Relaxed structures: Pnma Ni2Si(100) on P6/mmm SrAg5(10-10)

4 cells of Ni2Si(100) on 4 of SrAg5(10-10), with [010] along [1-213]; the film is strained by +2.2% and −2.0% in the plane and +0.1% along its normal. The learned potential PET-MAD placed the film on the substrate, for up to three pairs of terminations. DFT then relaxed up to 6 Å on each side of the interface, with the rest of the substrate held and the rest of the film rigid, and the same atoms of each slab alone.

The interface (60 Ag, 80 Ni, 40 Si and 12 Sr atoms), relaxed in r2SCAN+rVV10:
192
Lattice="4.548 5.6969 0 -9.0961 11.3937 0 0 0 40.32" pbc="T T F"
Ag -0.005 5.698 7.287
Ag 4.543 5.698 7.287
Ag -4.553 11.395 7.287
Ag -0.005 11.395 7.287
Ag -2.278 4.315 8.023
Ag 2.271 4.315 8.023
Ag -2.278 7.083 8.022
Ag 2.271 7.083 8.022
Ag -6.826 10.012 8.023
Ag -2.278 10.012 8.023
Ag -6.825 12.78 8.022
Ag -2.277 12.78 8.022
Ag -0.004 2.851 8.638
Ag -4.552 8.548 8.638
Ag -0.004 8.548 8.638
Ag -4.552 14.245 8.638
Ag -2.275 2.85 10.402
Ag 2.273 2.85 10.402
Sr -0.003 5.698 10.405
Sr 4.545 5.698 10.405
Ag -6.823 8.547 10.402
Ag -2.275 8.546 10.402
Sr -4.551 11.395 10.405
Sr -0.003 11.395 10.405
Ag 0 2.848 12.024
Ag -4.548 8.545 12.024
Ag 0 8.545 12.024
Ag -4.548 14.242 12.024
Ag -2.274 4.273 12.846
Ag 2.274 4.273 12.846
Ag -2.274 7.121 12.846
Ag 2.274 7.121 12.846
Ag -6.822 9.969 12.846
Ag -2.274 9.97 12.846
Ag -6.822 12.818 12.846
Ag -2.274 12.818 12.846
Ag 0 0 13.668
Ag -4.548 5.697 13.668
Ag 0 5.697 13.668
Ag -4.548 11.394 13.668
Sr 0 2.848 15.313
Ag -2.274 5.697 15.313
Ag 2.274 5.697 15.313
Sr -4.548 8.545 15.313
Sr 0 8.545 15.313
Ag -6.822 11.394 15.313
Ag -2.274 11.394 15.313
Sr -4.548 14.242 15.313
Ag 0.011 11.37 16.838
Ag 0.028 5.732 16.915
Ag 4.531 5.676 16.901
Ag -4.567 11.402 16.908
Ag -2.298 7.147 17.745
Ag -6.822 9.932 17.729
Ag -2.259 12.808 17.727
Ag -2.207 4.259 17.767
Ag 2.257 4.263 17.846
Ag -2.313 9.961 17.753
Ag -6.875 12.829 17.764
Ag 2.353 7.136 17.892
Ag 0.006 8.561 18.466
Ag -4.544 14.19 18.474
Ag -4.602 8.544 18.633
Ag 0.06 2.885 18.879
Sr -0.001 11.348 19.923
Sr -0.037 5.893 20.103
Sr -8.883 11.238 20.111
Sr -4.582 11.397 20.124
Ag -2.35 8.611 20.238
Ag -2.325 3.056 20.34
Ag -2.4 14.113 20.269
Ag -6.553 13.994 20.356
Ni 0.799 3.683 21.81
Ni -4.784 8.082 21.783
Ni 2.908 6.726 21.879
Ni -2.35 10.754 21.867
Ni -4.562 14.524 22.099
Ni -6.757 11.869 22.23
Ni -3.333 4.705 22.289
Ni -1.168 7.522 22.291
Si 2.719 4.608 22.672
Si -6.961 9.64 22.671
Ni -2.534 13.088 22.73
Si 0.41 1.739 22.814
Si 0.99 8.193 22.767
Ni -1.403 3.199 22.886
Ni 0.85 5.981 22.944
Si -2.959 8.901 22.872
Ni -4.799 10.311 22.906
Si -0.653 11.786 22.913
Si -1.298 5.394 23.136
Si -4.683 12.499 23.189
Ni -4.26 16.653 23.378
Ni -0.762 9.572 23.535
Ni -6.552 13.89 23.468
Ni -3.136 6.759 23.554
Ni 0.574 3.92 24.215
Ni 2.876 6.784 24.231
Ni -5.15 8.222 24.193
Ni -2.813 11.078 24.215
Ni -3.94 14.301 24.525
Ni -0.582 7.161 24.64
Ni -6.329 11.379 24.592
Ni -2.884 4.276 24.653
Ni 0.764 1.533 25.114
Ni 3.046 4.397 25.068
Ni -2.634 8.677 25.174
Ni -0.367 11.524 25.202
Si -1.094 2.925 25.388
Si 1.198 5.773 25.391
Si -4.515 10.058 25.377
Si -2.235 12.921 25.389
Si -8.443 10.729 25.654
Si -6.169 13.586 25.67
Si -2.746 6.463 25.755
Si -0.474 9.311 25.753
Ni -4.346 12.236 26.022
Ni -0.911 5.095 26.054
Ni 1.363 7.933 26.079
Ni -6.613 9.378 26.071
Ni 1.146 3.565 26.588
Ni 3.418 6.4 26.594
Ni -4.571 7.867 26.599
Ni -2.306 10.71 26.606
Ni -1.144 7.519 27.049
Ni -6.844 11.808 27.015
Ni -4.571 14.65 26.992
Ni -3.417 4.673 27.052
Ni -1.388 3.152 27.684
Ni 0.886 6 27.684
Ni -4.799 10.273 27.684
Ni -2.525 13.121 27.684
Si 0.47 1.775 27.86
Si 2.744 4.623 27.86
Si -2.941 8.896 27.86
Si -0.667 11.745 27.86
Si -1.236 5.335 28.283
Si 1.038 8.184 28.283
Si -6.921 9.608 28.283
Si -4.647 12.456 28.283
Ni -3.095 6.717 28.468
Ni -0.821 9.565 28.468
Ni -6.506 13.838 28.468
Ni -4.232 16.686 28.468
Ni 0.602 3.921 29.041
Ni 2.876 6.77 29.041
Ni -5.083 8.194 29.041
Ni -2.809 11.042 29.041
Ni -2.95 4.361 29.477
Ni -0.676 7.21 29.477
Ni -6.361 11.482 29.477
Ni -4.087 14.331 29.477
Ni 0.774 1.546 30.147
Ni 3.048 4.394 30.147
Ni -2.637 8.667 30.147
Ni -0.363 11.515 30.147
Si -1.085 2.927 30.25
Si 1.189 5.775 30.25
Si -4.496 10.048 30.25
Si -2.222 12.896 30.25
Ni -0.931 5.108 30.773
Si -2.803 6.502 30.78
Ni 1.343 7.956 30.773
Ni -6.616 9.38 30.773
Si -0.528 9.35 30.78
Si -8.488 10.774 30.78
Ni -4.342 12.229 30.773
Si -6.214 13.623 30.78
Ni 1.01 3.651 31.53
Ni 3.284 6.5 31.53
Ni -4.675 7.924 31.53
Ni -2.401 10.772 31.53
Ni -3.264 4.553 31.962
Ni -0.989 7.401 31.962
Ni -6.675 11.674 31.962
Ni -4.401 14.522 31.962
Ni -1.339 3.119 32.512
Ni 0.935 5.967 32.512
Ni -4.75 10.24 32.512
Ni -2.476 13.088 32.512
Si 0.528 1.733 32.652
Si 2.802 4.581 32.652
Si -2.884 8.854 32.652
Si -0.609 11.702 32.652
Si -1.232 5.323 33.044
Si 1.042 8.171 33.044
Si -6.917 9.595 33.044
Si -4.643 12.444 33.044
Ni -3.067 6.692 33.103
Ni -0.793 9.541 33.103
Ni -8.752 10.965 33.103
Ni -6.478 13.813 33.103

The strained slab of Pnma Ni2Si(100) alone (80 Ni and 40 Si atoms), relaxed in r2SCAN+rVV10:
120
Lattice="4.548 5.6969 0 -9.0961 11.3937 0 0 0 25.6" pbc="T T F"
Ni 0.777 3.818 7.177
Ni 3.049 6.668 7.178
Ni -4.909 8.092 7.178
Ni -2.634 10.94 7.177
Ni -3.367 4.656 7.498
Ni -1.092 7.505 7.498
Ni -6.778 11.777 7.499
Ni -4.504 14.626 7.499
Si 0.492 1.746 7.979
Si 2.766 4.595 7.979
Si -2.919 8.868 7.979
Si -0.645 11.716 7.979
Si -1.245 5.341 8.06
Si 1.031 8.188 8.058
Si -6.929 9.613 8.059
Si -4.656 12.462 8.062
Ni -1.377 3.152 8.277
Ni 0.896 6 8.277
Ni -4.788 10.273 8.277
Ni -2.515 13.121 8.277
Ni -3.11 6.728 8.714
Ni -0.835 9.576 8.715
Ni -6.521 13.849 8.715
Ni -4.247 16.697 8.715
Ni 0.613 3.908 9.516
Ni 2.887 6.757 9.516
Ni -5.072 8.181 9.516
Ni -2.798 11.03 9.516
Ni -2.883 4.279 9.88
Ni -0.609 7.128 9.88
Ni -6.294 11.401 9.88
Ni -4.02 14.249 9.88
Ni 0.775 1.531 10.362
Ni 3.049 4.38 10.362
Ni -2.636 8.652 10.361
Ni -0.362 11.501 10.361
Si -1.091 2.922 10.669
Si 1.183 5.771 10.669
Si -4.501 10.043 10.669
Si -2.228 12.892 10.669
Si -2.747 6.445 10.945
Si -0.473 9.293 10.945
Si -8.432 10.717 10.945
Si -6.158 13.566 10.945
Ni -0.92 5.085 11.337
Ni 1.354 7.933 11.337
Ni -6.605 9.357 11.337
Ni -4.331 12.206 11.337
Ni 1.144 3.55 11.875
Ni 3.418 6.398 11.875
Ni -4.541 7.822 11.875
Ni -2.267 10.671 11.875
Ni -3.433 4.672 12.3
Ni -1.159 7.52 12.3
Ni -6.844 11.793 12.3
Ni -4.57 14.641 12.3
Ni -1.39 3.139 12.959
Ni 0.885 5.987 12.959
Ni -4.801 10.26 12.959
Ni -2.527 13.109 12.959
Si 0.469 1.762 13.135
Si 2.743 4.611 13.135
Si -2.942 8.883 13.135
Si -0.668 11.732 13.135
Si -1.237 5.323 13.558
Si 1.037 8.171 13.558
Si -6.922 9.595 13.558
Si -4.648 12.444 13.558
Ni -3.096 6.704 13.743
Ni -0.822 9.553 13.743
Ni -6.507 13.825 13.743
Ni -4.233 16.674 13.743
Ni 0.601 3.909 14.316
Ni 2.875 6.757 14.316
Ni -5.084 8.181 14.316
Ni -2.81 11.03 14.316
Ni -2.951 4.349 14.752
Ni -0.677 7.197 14.752
Ni -6.362 11.47 14.752
Ni -4.088 14.318 14.752
Ni 0.773 1.533 15.422
Ni 3.047 4.382 15.422
Ni -2.638 8.654 15.422
Ni -0.364 11.503 15.422
Si -1.086 2.914 15.525
Si 1.188 5.763 15.525
Si -4.497 10.036 15.525
Si -2.223 12.884 15.525
Ni -0.932 5.095 16.047
Ni 1.342 7.944 16.047
Ni -6.617 9.368 16.047
Ni -4.343 12.216 16.047
Si -2.804 6.489 16.055
Si -0.53 9.338 16.055
Si -8.489 10.762 16.055
Si -6.215 13.61 16.055
Ni 1.009 3.638 16.806
Ni 3.283 6.487 16.806
Ni -4.676 7.911 16.806
Ni -2.402 10.76 16.806
Ni -3.265 4.54 17.237
Ni -0.99 7.389 17.237
Ni -6.676 11.661 17.237
Ni -4.402 14.51 17.237
Ni -1.34 3.106 17.787
Ni 0.934 5.955 17.787
Ni -4.751 10.227 17.787
Ni -2.477 13.076 17.787
Si 0.526 1.72 17.927
Si 2.8 4.569 17.927
Si -2.885 8.841 17.927
Si -0.61 11.69 17.927
Si -1.233 5.31 18.319
Si 1.041 8.159 18.319
Si -6.918 9.583 18.319
Si -4.644 12.431 18.319
Ni -3.068 6.68 18.378
Ni -0.794 9.528 18.378
Ni -6.479 13.801 18.378
Ni -4.205 16.649 18.378

The interface (60 Ag, 80 Ni, 40 Si and 12 Sr atoms), relaxed in r2SCAN+rVV10:
192
Lattice="4.548 5.6969 0 -9.0961 11.3937 0 0 0 38.4" pbc="T T F"
Ag -2.279 5.698 6.506
Ag 2.269 5.698 6.506
Ag -6.827 11.395 6.506
Ag -2.279 11.395 6.506
Sr 0 2.85 6.566
Sr -4.548 8.547 6.566
Sr 0 8.547 6.566
Sr -4.548 14.244 6.566
Ag -0.006 5.7 8.139
Ag 4.542 5.7 8.139
Ag -4.554 11.396 8.139
Ag -0.006 11.397 8.139
Ag -2.275 4.263 8.93
Ag 2.273 4.264 8.93
Ag -2.276 7.126 8.93
Ag 2.272 7.126 8.93
Ag -6.823 9.96 8.93
Ag -2.275 9.96 8.93
Ag -6.824 12.823 8.93
Ag -2.276 12.823 8.93
Ag -0.002 2.848 9.775
Ag -4.55 8.545 9.775
Ag -0.002 8.545 9.775
Ag -4.55 14.242 9.775
Sr 0 0 11.392
Ag -2.274 2.848 11.392
Ag 2.274 2.848 11.392
Sr -4.548 5.697 11.392
Sr 0 5.697 11.392
Ag -6.822 8.545 11.392
Ag -2.274 8.545 11.392
Sr -4.548 11.394 11.392
Ag 0 2.848 13.037
Ag -4.548 8.545 13.037
Ag 0 8.545 13.037
Ag -4.548 14.242 13.037
Ag -2.274 4.273 13.859
Ag 2.274 4.273 13.859
Ag -2.274 7.121 13.859
Ag 2.274 7.121 13.859
Ag -6.822 9.969 13.859
Ag -2.274 9.97 13.859
Ag -6.822 12.818 13.859
Ag -2.274 12.818 13.859
Ag 0 0 14.681
Ag -4.548 5.697 14.681
Ag 0 5.697 14.681
Ag -4.548 11.394 14.681
Sr -4.604 8.461 16.237
Sr 0.088 2.844 16.328
Ag 2.327 5.683 16.344
Ag -2.323 5.922 16.329
Sr 0.025 8.622 16.316
Ag -2.244 11.206 16.253
Ag -6.857 11.438 16.361
Sr -4.699 14.26 16.386
Ag 0.039 5.811 17.927
Ag -4.558 11.217 17.947
Ag -9.065 11.418 18.125
Ag -2.153 4.205 18.348
Ag -2.425 12.884 18.279
Ag -2.324 9.842 18.675
Ag 2.314 7.161 18.796
Ag -6.875 9.925 18.799
Ag -0.045 11.404 18.811
Ag 2.201 4.384 18.911
Ag -6.616 12.676 19.046
Ag -2.13 6.99 19.064
Ag -4.637 8.481 19.26
Ag 0.099 8.634 19.423
Ag 0.109 2.61 19.496
Ag -4.588 14.468 19.64
Ni 0.585 6.247 20.621
Ni -5.008 10.658 20.621
Ni -1.936 3.518 20.731
Ni -2.487 13.314 20.69
Ni 4.249 5.776 20.906
Ni 2.095 2.982 21.084
Ni -3.688 7.184 21.148
Ni -1.346 10.15 21.065
Si 2.458 7.157 21.643
Ni -7.374 9.973 21.568
Si 0.136 4.304 21.662
Ni -1.661 5.759 21.748
Si -3.178 11.468 21.721
Si -7.217 12.186 21.744
Ni -5.022 12.874 21.728
Si -1.602 7.971 21.795
Si -5.448 8.68 21.804
Si -3.788 5.039 21.857
Ni 0.566 8.522 21.925
Si -4.979 15.096 22.125
Ni 0.035 2.133 22.331
Ni 2.257 5.035 22.352
Ni -3.351 9.318 22.411
Ni -1.069 12.145 22.465
Ni -5.427 10.794 23.022
Ni -1.934 3.641 23.088
Ni 0.325 6.439 23.067
Ni -3.065 13.655 23.051
Ni -8.769 11.177 23.386
Ni -6.6 13.931 23.444
Ni -3.154 6.863 23.493
Ni -0.909 9.725 23.485
Ni 0.489 4.092 24.001
Ni 2.779 6.952 23.994
Ni -2.916 11.245 24.046
Ni -5.171 8.398 24.078
Si -1.369 5.498 24.238
Si -4.774 12.627 24.218
Si 0.91 8.325 24.255
Si -7.046 9.787 24.251
Si 0.375 1.907 24.583
Si 2.646 4.753 24.562
Si -3.014 9.032 24.628
Si -0.756 11.881 24.657
Ni -3.467 4.803 24.911
Ni -1.185 7.654 24.918
Ni -6.877 11.942 24.92
Ni -4.612 14.799 24.865
Ni -1.423 3.286 25.459
Ni 0.86 6.134 25.454
Ni -4.846 10.441 25.452
Ni -2.585 13.282 25.461
Ni 2.003 2.968 25.879
Ni 4.269 5.8 25.862
Ni -3.672 7.23 25.907
Ni -1.402 10.073 25.91
Ni -1.65 5.709 26.541
Ni 0.624 8.558 26.541
Ni -7.335 9.982 26.541
Ni -5.061 12.831 26.541
Si 0.209 4.333 26.717
Si 2.483 7.181 26.717
Si -5.476 8.605 26.717
Si -3.202 11.454 26.717
Si -3.772 5.045 27.14
Si -1.498 7.893 27.14
Si -7.183 12.166 27.14
Si -4.909 15.014 27.14
Ni 0.055 2.154 27.325
Ni 2.329 5.002 27.325
Ni -3.357 9.275 27.325
Ni -1.082 12.123 27.325
Ni -1.933 3.631 27.897
Ni 0.341 6.479 27.897
Ni -5.345 10.752 27.897
Ni -3.07 13.6 27.897
Ni -3.212 6.919 28.334
Ni -0.938 9.768 28.334
Ni -8.897 11.192 28.334
Ni -6.623 14.04 28.334
Ni 0.513 4.104 29.004
Ni 2.787 6.952 29.004
Ni -5.172 8.376 29.004
Ni -2.898 11.225 29.004
Si -1.347 5.485 29.107
Si 0.927 8.333 29.107
Si -7.032 9.758 29.107
Si -4.758 12.606 29.107
Si 0.347 1.938 29.637
Ni -3.467 4.817 29.629
Si 2.621 4.787 29.637
Ni -1.193 7.666 29.629
Si -3.064 9.059 29.637
Ni -6.878 11.938 29.629
Si -0.79 11.908 29.637
Ni -4.604 14.787 29.629
Ni -1.526 3.36 30.387
Ni 0.748 6.209 30.387
Ni -4.937 10.482 30.387
Ni -2.663 13.33 30.387
Ni 2.16 2.838 30.819
Ni 4.434 5.686 30.819
Ni -3.525 7.111 30.819
Ni -1.251 9.959 30.819
Ni -1.601 5.677 31.369
Ni 0.673 8.525 31.369
Ni -7.286 9.949 31.369
Ni -5.012 12.798 31.369
Si 0.266 4.291 31.509
Si 2.54 7.139 31.509
Si -5.419 8.563 31.509
Si -3.145 11.412 31.509
Si -3.768 5.032 31.9
Si -1.494 7.881 31.9
Si -7.179 12.153 31.9
Si -4.905 15.002 31.9
Ni 0.082 2.129 31.959
Ni 2.356 4.978 31.959
Ni -3.329 9.25 31.959
Ni -1.055 12.099 31.959

The interface (60 Ag, 80 Ni, 40 Si and 12 Sr atoms), relaxed in r2SCAN+rVV10:
192
Lattice="4.548 5.6969 0 -9.0961 11.3937 0 0 0 40.32" pbc="T T F"
Ag -0.005 5.698 7.103
Ag 4.543 5.698 7.103
Ag -4.553 11.395 7.103
Ag -0.005 11.395 7.103
Ag -2.278 4.315 7.839
Ag 2.271 4.315 7.839
Ag -2.278 7.083 7.838
Ag 2.271 7.083 7.838
Ag -6.826 10.012 7.839
Ag -2.278 10.012 7.839
Ag -6.825 12.78 7.838
Ag -2.277 12.78 7.838
Ag -0.004 2.851 8.454
Ag -4.552 8.548 8.454
Ag -0.004 8.548 8.454
Ag -4.552 14.245 8.454
Ag -2.275 2.85 10.218
Ag 2.273 2.85 10.218
Sr -0.003 5.698 10.221
Sr 4.545 5.698 10.221
Ag -6.823 8.547 10.218
Ag -2.275 8.546 10.218
Sr -4.551 11.395 10.221
Sr -0.003 11.395 10.221
Ag 0 2.848 11.841
Ag -4.548 8.545 11.841
Ag 0 8.545 11.841
Ag -4.548 14.242 11.841
Ag -2.274 4.273 12.663
Ag 2.274 4.273 12.663
Ag -2.274 7.121 12.663
Ag 2.274 7.121 12.663
Ag -6.822 9.969 12.663
Ag -2.274 9.97 12.663
Ag -6.822 12.818 12.663
Ag -2.274 12.818 12.663
Ag 0 0 13.485
Ag -4.548 5.697 13.485
Ag 0 5.697 13.485
Ag -4.548 11.394 13.485
Sr 0 2.848 15.13
Ag -2.274 5.697 15.13
Ag 2.274 5.697 15.13
Sr -4.548 8.545 15.13
Sr 0 8.545 15.13
Ag -6.822 11.394 15.13
Ag -2.274 11.394 15.13
Sr -4.548 14.242 15.13
Ag 0.015 5.726 16.659
Ag 4.504 5.67 16.747
Ag -4.517 5.724 16.76
Ag -4.554 11.382 16.75
Ag 2.225 4.142 17.529
Ag -2.184 4.293 17.522
Ag 2.234 7.126 17.574
Ag -2.2 7.223 17.581
Ag -6.918 9.933 17.626
Ag -2.236 10.022 17.635
Ag -6.858 12.731 17.606
Ag -2.259 12.832 17.644
Ag -4.542 8.631 18.259
Ag -0.007 2.699 18.389
Ag 0.07 8.729 18.356
Ag -4.628 14.047 18.495
Sr 0.072 5.722 19.781
Ag -2.248 3.004 19.998
Sr 4.03 5.338 19.961
Sr -4.274 6.104 19.965
Sr -4.338 11.206 19.981
Ag -6.878 8.655 20.146
Ag -1.913 8.738 20.238
Ag -7.101 13.531 20.293
Ni 0.482 9.461 21.776
Ni -7.221 11.148 21.801
Ni -5.007 13.864 21.785
Ni -1.649 6.765 21.908
Si -1.916 4.574 22.304
Ni -1.866 2.35 22.438
Si 2.245 3.867 22.427
Si -3.464 8.141 22.439
Ni -5.335 9.469 22.383
Ni -2.981 12.413 22.433
Si 0.06 1.086 22.535
Si -1.258 10.905 22.504
Si -2.977 14.656 22.546
Ni 0.305 5.154 22.551
Si 0.502 7.368 22.705
Si -5.138 11.705 22.829
Ni -3.63 5.882 23.091
Ni -4.723 15.972 23.123
Ni -1.338 8.754 23.207
Ni -6.933 13.109 23.183
Ni -3.329 10.267 23.648
Ni 0.146 3.093 23.731
Ni 2.365 5.97 23.665
Ni -5.523 7.381 23.682
Ni -1.13 6.319 24.235
Ni 1.205 9.205 24.157
Ni -6.79 10.599 24.184
Ni -4.458 13.528 24.183
Ni -3.133 7.858 24.739
Ni 0.313 0.751 24.803
Ni 2.582 3.623 24.755
Ni -0.842 10.698 24.778
Si -1.568 2.131 24.898
Si 0.698 4.973 24.937
Si -4.983 9.243 24.907
Si -2.683 12.106 24.902
Si -3.23 5.651 25.307
Si -4.364 15.642 25.342
Si -0.975 8.496 25.378
Si -6.64 12.808 25.372
Ni -1.396 4.274 25.617
Ni 0.878 7.146 25.579
Ni -4.801 11.425 25.559
Ni -2.518 14.257 25.606
Ni 2.895 5.65 26.143
Ni -5.047 7.055 26.144
Ni -2.8 9.915 26.134
Ni 0.637 2.8 26.16
Ni -1.619 6.691 26.624
Ni 0.673 9.55 26.6
Ni -7.278 10.977 26.608
Ni -5.003 13.83 26.607
Ni -1.858 2.345 27.236
Ni 0.416 5.194 27.236
Ni -5.269 9.466 27.236
Ni -2.995 12.315 27.236
Si 0.001 0.969 27.411
Si 2.275 3.817 27.411
Si -3.41 8.09 27.411
Si -1.136 10.938 27.411
Si -1.706 4.529 27.835
Si 0.568 7.377 27.835
Si -5.117 11.65 27.835
Si -2.843 14.498 27.835
Ni -3.564 5.907 28.009
Ni -1.29 8.756 28.009
Ni -6.975 13.028 28.009
Ni -4.7 15.877 28.009
Ni 0.135 3.116 28.579
Ni 2.409 5.965 28.579
Ni -5.55 7.389 28.579
Ni -3.276 10.237 28.579
Ni -1.143 6.401 29.05
Ni 1.131 9.25 29.05
Ni -6.829 10.674 29.05
Ni -4.554 13.523 29.05
Ni 0.293 0.747 29.665
Ni 2.567 3.596 29.665
Ni -3.118 7.868 29.665
Ni -0.844 10.717 29.665
Si -1.565 2.134 29.766
Si 0.709 4.983 29.766
Si -4.976 9.255 29.766
Si -2.702 12.104 29.766
Si -3.292 5.708 30.328
Si -1.018 8.556 30.328
Si -6.703 12.829 30.328
Si -4.429 15.677 30.328
Ni -1.427 4.327 30.376
Ni 0.847 7.176 30.376
Ni -4.838 11.448 30.376
Ni -2.564 14.297 30.376
Ni 0.561 2.833 30.998
Ni 2.835 5.682 30.998
Ni -5.124 7.106 30.998
Ni -2.85 9.954 30.998
Ni -1.571 6.673 31.539
Ni 0.703 9.522 31.539
Ni -7.256 10.946 31.539
Ni -4.982 13.794 31.539
Ni -1.899 2.398 31.993
Ni 0.375 5.246 31.993
Ni -5.31 9.519 31.993
Ni -3.036 12.367 31.993
Si -0.122 1.057 32.58
Si 2.152 3.905 32.58
Si -3.533 8.178 32.58
Si -1.259 11.026 32.58
Si -1.765 4.581 32.676
Ni -3.631 5.952 32.685
Si 0.509 7.43 32.676
Ni -1.357 8.801 32.685
Si -5.176 11.702 32.676
Ni -7.043 13.074 32.685
Si -2.902 14.551 32.676
Ni -4.769 15.922 32.685
Ni 0.028 3.227 33.305
Ni 2.302 6.075 33.305
Ni -5.657 7.499 33.305
Ni -3.383 10.348 33.305

The strained slab of Pnma Ni2Si(100) alone (80 Ni and 40 Si atoms), relaxed in r2SCAN+rVV10:
120
Lattice="4.548 5.6969 0 -9.0961 11.3937 0 0 0 25.6" pbc="T T F"
Ni -1.678 6.787 7.057
Ni 0.597 9.636 7.057
Ni -7.363 11.059 7.058
Ni -5.088 13.909 7.057
Si -0.033 1.006 7.683
Si 2.242 3.855 7.683
Si -1.828 4.611 7.685
Ni 0.362 5.226 7.715
Si 0.445 7.46 7.682
Si -3.444 8.127 7.683
Ni 2.635 8.073 7.715
Ni -5.323 9.498 7.715
Si -1.17 10.976 7.683
Si -5.24 11.733 7.683
Ni -3.05 12.346 7.714
Si -2.965 14.58 7.684
Ni -3.604 5.958 8.356
Ni -1.33 8.806 8.355
Ni -7.016 13.079 8.355
Ni -4.741 15.927 8.356
Ni 0.126 3.111 8.853
Ni 2.401 5.959 8.854
Ni -5.559 7.383 8.853
Ni -3.284 10.231 8.854
Ni -1.109 6.36 9.383
Ni 1.165 9.208 9.383
Ni -6.794 10.632 9.383
Ni -4.52 13.481 9.383
Ni 0.293 0.755 9.982
Ni 2.567 3.603 9.982
Ni -3.118 7.876 9.983
Ni -0.844 10.724 9.982
Si -1.581 2.138 10.082
Si 0.693 4.986 10.082
Si -4.992 9.259 10.082
Si -2.719 12.107 10.082
Si -3.226 5.659 10.541
Si -0.952 8.508 10.541
Si -6.637 12.78 10.541
Si -4.363 15.629 10.541
Ni -1.39 4.288 10.778
Ni 0.885 7.136 10.778
Ni -4.801 11.409 10.778
Ni -2.527 14.258 10.778
Ni 0.617 2.804 11.333
Ni 2.891 5.653 11.333
Ni -5.068 7.077 11.332
Ni -2.794 9.925 11.333
Ni -1.604 6.704 11.809
Ni 0.67 9.552 11.809
Ni -7.289 10.976 11.809
Ni -5.015 13.824 11.809
Ni -1.856 2.345 12.421
Ni 0.418 5.194 12.421
Ni -5.267 9.466 12.421
Ni -2.993 12.315 12.421
Si 0.003 0.969 12.597
Si 2.277 3.817 12.597
Si -3.408 8.09 12.597
Si -1.134 10.938 12.597
Si -1.704 4.529 13.02
Si 0.57 7.377 13.02
Si -5.115 11.65 13.02
Si -2.841 14.498 13.02
Ni -3.561 5.907 13.194
Ni -1.287 8.756 13.194
Ni -6.973 13.028 13.194
Ni -4.698 15.877 13.194
Ni 0.137 3.116 13.764
Ni 2.411 5.965 13.764
Ni -5.548 7.389 13.764
Ni -3.274 10.237 13.764
Ni -1.141 6.401 14.236
Ni 1.133 9.25 14.236
Ni -6.826 10.674 14.236
Ni -4.552 13.523 14.236
Ni 0.295 0.747 14.851
Ni 2.569 3.596 14.851
Ni -3.116 7.868 14.851
Ni -0.842 10.717 14.851
Si -1.562 2.134 14.952
Si 0.711 4.983 14.952
Si -4.974 9.255 14.952
Si -2.7 12.104 14.952
Si -3.29 5.708 15.514
Si -1.016 8.556 15.514
Si -6.701 12.829 15.514
Si -4.427 15.677 15.514
Ni -1.425 4.327 15.562
Ni 0.849 7.176 15.562
Ni -4.836 11.448 15.562
Ni -2.562 14.297 15.562
Ni 0.563 2.833 16.184
Ni 2.837 5.682 16.184
Ni -5.122 7.106 16.184
Ni -2.848 9.954 16.184
Ni -1.569 6.673 16.725
Ni 0.705 9.522 16.725
Ni -7.254 10.946 16.725
Ni -4.98 13.794 16.725
Ni -1.897 2.398 17.178
Ni 0.377 5.246 17.178
Ni -5.308 9.519 17.178
Ni -3.034 12.367 17.178
Si -0.12 1.057 17.765
Si 2.154 3.905 17.765
Si -3.531 8.178 17.765
Si -1.257 11.026 17.765
Si -1.763 4.581 17.862
Ni -3.629 5.952 17.87
Si 0.511 7.43 17.862
Ni -1.355 8.801 17.87
Si -5.174 11.702 17.862
Ni -7.04 13.074 17.87
Si -2.9 14.551 17.862
Ni -4.766 15.922 17.87
Ni 0.03 3.227 18.491
Ni 2.304 6.075 18.491
Ni -5.655 7.499 18.491
Ni -3.381 10.348 18.491
